Relaxed structures: La2Ni2SnSiAs2

Biaxial strain was applied to La2Ni2SnSiAs2 in the (001) plane. Positive strain is tensile. Indices refer to the conventional cell of the ordered crystal (P4mm). The atoms and the rest of the lattice relaxed, so that the only stress is the imposed one.

La2Ni2SnSiAs2 (P4mm), -1% biaxial strain in the (001) plane, relaxed in r2SCAN:
{"group": "P4mm", "cell": {"a": 4.166, "c": 9.88}, "sites": [["As", "1a", 0, 0, 0.614], ["As", "1b", 0.5, 0.5, 0.3656], ["La", "1a", 0, 0, 0.2865], ["La", "1b", 0.5, 0.5, 0.6816], ["Ni", "2c", 0, 0.5, 0.0231], ["Si", "1b", 0.5, 0.5, 0.1241], ["Sn", "1a", 0, 0, 0.8819]]}

La2Ni2SnSiAs2 (P4mm), -1% biaxial strain in the (001) plane, relaxed in PBEsol:
{"group": "P4mm", "cell": {"a": 4.115, "c": 9.717}, "sites": [["As", "1a", 0, 0, 0.6071], ["As", "1b", 0.5, 0.5, 0.3718], ["La", "1a", 0, 0, 0.2837], ["La", "1b", 0.5, 0.5, 0.6864], ["Ni", "2c", 0, 0.5, 0.0232], ["Si", "1b", 0.5, 0.5, 0.1269], ["Sn", "1a", 0, 0, 0.8778]]}

La2Ni2SnSiAs2 (P4mm), -1% biaxial strain in the (001) plane, relaxed in HSE06:
{"group": "P4mm", "cell": {"a": 4.184, "c": 9.723}, "sites": [["As", "1a", 0, 0, 0.6149], ["As", "1b", 0.5, 0.5, 0.3648], ["La", "1a", 0, 0, 0.2853], ["La", "1b", 0.5, 0.5, 0.6854], ["Ni", "2c", 0, 0.5, 0.0227], ["Si", "1b", 0.5, 0.5, 0.1194], ["Sn", "1a", 0, 0, 0.8848]]}

La2Ni2SnSiAs2 (P4mm), -0.5% biaxial strain in the (001) plane, relaxed in r2SCAN:
{"group": "P4mm", "cell": {"a": 4.187, "c": 9.838}, "sites": [["As", "1a", 0, 0, 0.6143], ["As", "1b", 0.5, 0.5, 0.3654], ["La", "1a", 0, 0, 0.2869], ["La", "1b", 0.5, 0.5, 0.6817], ["Ni", "2c", 0, 0.5, 0.023], ["Si", "1b", 0.5, 0.5, 0.123], ["Sn", "1a", 0, 0, 0.8828]]}

La2Ni2SnSiAs2 (P4mm), -0.5% biaxial strain in the (001) plane, relaxed in PBEsol:
{"group": "P4mm", "cell": {"a": 4.136, "c": 9.677}, "sites": [["As", "1a", 0, 0, 0.6076], ["As", "1b", 0.5, 0.5, 0.3713], ["La", "1a", 0, 0, 0.2839], ["La", "1b", 0.5, 0.5, 0.6866], ["Ni", "2c", 0, 0.5, 0.0231], ["Si", "1b", 0.5, 0.5, 0.1257], ["Sn", "1a", 0, 0, 0.8787]]}

La2Ni2SnSiAs2 (P4mm), -0.5% biaxial strain in the (001) plane, relaxed in HSE06:
{"group": "P4mm", "cell": {"a": 4.205, "c": 9.678}, "sites": [["As", "1a", 0, 0, 0.6155], ["As", "1b", 0.5, 0.5, 0.3641], ["La", "1a", 0, 0, 0.2857], ["La", "1b", 0.5, 0.5, 0.6857], ["Ni", "2c", 0, 0.5, 0.0226], ["Si", "1b", 0.5, 0.5, 0.1176], ["Sn", "1a", 0, 0, 0.8861]]}

La2Ni2SnSiAs2 (P4mm), +0.5% biaxial strain in the (001) plane, relaxed in r2SCAN:
{"group": "P4mm", "cell": {"a": 4.229, "c": 9.752}, "sites": [["As", "1a", 0, 0, 0.6148], ["As", "1b", 0.5, 0.5, 0.3647], ["La", "1a", 0, 0, 0.2877], ["La", "1b", 0.5, 0.5, 0.6824], ["Ni", "2c", 0, 0.5, 0.0226], ["Si", "1b", 0.5, 0.5, 0.1206], ["Sn", "1a", 0, 0, 0.8846]]}

La2Ni2SnSiAs2 (P4mm), +0.5% biaxial strain in the (001) plane, relaxed in PBEsol:
{"group": "P4mm", "cell": {"a": 4.177, "c": 9.598}, "sites": [["As", "1a", 0, 0, 0.6085], ["As", "1b", 0.5, 0.5, 0.3705], ["La", "1a", 0, 0, 0.2844], ["La", "1b", 0.5, 0.5, 0.687], ["Ni", "2c", 0, 0.5, 0.0228], ["Si", "1b", 0.5, 0.5, 0.1233], ["Sn", "1a", 0, 0, 0.8806]]}

La2Ni2SnSiAs2 (P4mm), +0.5% biaxial strain in the (001) plane, relaxed in HSE06:
{"group": "P4mm", "cell": {"a": 4.247, "c": 9.598}, "sites": [["As", "1a", 0, 0, 0.6163], ["As", "1b", 0.5, 0.5, 0.363], ["La", "1a", 0, 0, 0.2869], ["La", "1b", 0.5, 0.5, 0.6856], ["Ni", "2c", 0, 0.5, 0.0224], ["Si", "1b", 0.5, 0.5, 0.1149], ["Sn", "1a", 0, 0, 0.8884]]}

La2Ni2SnSiAs2 (P4mm), +1% biaxial strain in the (001) plane, relaxed in r2SCAN:
{"group": "P4mm", "cell": {"a": 4.25, "c": 9.71}, "sites": [["As", "1a", 0, 0, 0.6151], ["As", "1b", 0.5, 0.5, 0.3644], ["La", "1a", 0, 0, 0.2881], ["La", "1b", 0.5, 0.5, 0.6826], ["Ni", "2c", 0, 0.5, 0.0225], ["Si", "1b", 0.5, 0.5, 0.1193], ["Sn", "1a", 0, 0, 0.8856]]}

La2Ni2SnSiAs2 (P4mm), +1% biaxial strain in the (001) plane, relaxed in PBEsol:
{"group": "P4mm", "cell": {"a": 4.198, "c": 9.558}, "sites": [["As", "1a", 0, 0, 0.609], ["As", "1b", 0.5, 0.5, 0.37], ["La", "1a", 0, 0, 0.2847], ["La", "1b", 0.5, 0.5, 0.6871], ["Ni", "2c", 0, 0.5, 0.0227], ["Si", "1b", 0.5, 0.5, 0.1221], ["Sn", "1a", 0, 0, 0.8816]]}

La2Ni2SnSiAs2 (P4mm), +1% biaxial strain in the (001) plane, relaxed in HSE06:
{"group": "P4mm", "cell": {"a": 4.268, "c": 9.559}, "sites": [["As", "1a", 0, 0, 0.6165], ["As", "1b", 0.5, 0.5, 0.3627], ["La", "1a", 0, 0, 0.2875], ["La", "1b", 0.5, 0.5, 0.6856], ["Ni", "2c", 0, 0.5, 0.0223], ["Si", "1b", 0.5, 0.5, 0.1137], ["Sn", "1a", 0, 0, 0.8893]]}

La2Ni2SnSiAs2 (P4mm), +1% biaxial strain in the (001) plane, other dimensions held, relaxed in r2SCAN:
{"group": "P4mm", "cell": {"a": 4.25, "c": 9.798}, "sites": [["As", "1a", 0, 0, 0.6161], ["As", "1b", 0.5, 0.5, 0.3636], ["La", "1a", 0, 0, 0.2878], ["La", "1b", 0.5, 0.5, 0.681], ["Ni", "2c", 0, 0.5, 0.0229], ["Si", "1b", 0.5, 0.5, 0.1198], ["Sn", "1a", 0, 0, 0.8859]]}

La2Ni2SnSiAs2 (P4mm), +1% biaxial strain in the (001) plane, other dimensions held, relaxed in PBEsol:
{"group": "P4mm", "cell": {"a": 4.198, "c": 9.638}, "sites": [["As", "1a", 0, 0, 0.6099], ["As", "1b", 0.5, 0.5, 0.3692], ["La", "1a", 0, 0, 0.2846], ["La", "1b", 0.5, 0.5, 0.6859], ["Ni", "2c", 0, 0.5, 0.0231], ["Si", "1b", 0.5, 0.5, 0.1225], ["Sn", "1a", 0, 0, 0.8818]]}

La2Ni2SnSiAs2 (P4mm), +1% biaxial strain in the (001) plane, other dimensions held, relaxed in HSE06:
{"group": "P4mm", "cell": {"a": 4.268, "c": 9.632}, "sites": [["As", "1a", 0, 0, 0.6174], ["As", "1b", 0.5, 0.5, 0.3621], ["La", "1a", 0, 0, 0.2871], ["La", "1b", 0.5, 0.5, 0.6843], ["Ni", "2c", 0, 0.5, 0.0227], ["Si", "1b", 0.5, 0.5, 0.1142], ["Sn", "1a", 0, 0, 0.8895]]}
